Relaxed crystal structures

Nd3Ni2B2N3 (I4/mmm), relaxed in r2SCAN:
{"group": "I4/mmm", "cell": {"a": 3.615, "c": 20.416}, "sites": [["Nd", "2a", 0, 0, 0], ["Nd", "4e", 0, 0, 0.3734], ["Ni", "4d", 0, 0.5, 0.25], ["B", "4e", 0, 0, 0.1929], ["N", "2b", 0, 0, 0.5], ["N", "4e", 0, 0, 0.122]]}

LiCa2NiN2 (P-4m2), relaxed in r2SCAN:
{"group": "P-4m2", "cell": {"a": 3.643, "c": 13.415}, "sites": [["Ca", "1a", 0, 0, 0], ["Ca", "2e", 0, 0, 0.2545], ["Ca", "1d", 0, 0, 0.5], ["Ni", "2f", 0.5, 0.5, 0.1262], ["Li", "2f", 0.5, 0.5, 0.3759], ["N", "2g", 0, 0.5, 0.1279], ["N", "2g", 0, 0.5, 0.6219]]}

LiCa2NiN2 (Pmmm), relaxed in r2SCAN:
{"group": "Pmmm", "cell": {"a": 3.564, "b": 3.709, "c": 20.161}, "sites": [["Ca", "2t", 0.5, 0.5, 0.0845], ["Ca", "2t", 0.5, 0.5, 0.255], ["Ca", "2t", 0.5, 0.5, 0.4191], ["Ni", "1a", 0, 0, 0], ["Ni", "2q", 0, 0, 0.1699], ["Li", "2q", 0, 0, 0.336], ["Li", "1c", 0, 0, 0.5], ["N", "1e", 0, 0.5, 0], ["N", "2s", 0.5, 0, 0.1706], ["N", "2r", 0, 0.5, 0.3375], ["N", "1d", 0.5, 0, 0.5]]}

Sr3Ni2(CN2)N2 (P-4m2), relaxed in r2SCAN:
{"group": "P-4m2", "cell": {"a": 3.551, "c": 12.678}, "sites": [["Sr", "1a", 0, 0, 0], ["Sr", "2e", 0, 0, 0.3085], ["Ni", "2f", 0.5, 0.5, 0.1516], ["C", "1c", 0.5, 0.5, 0.5], ["N", "2g", 0, 0.5, 0.1553], ["N", "2f", 0.5, 0.5, 0.4028]]}
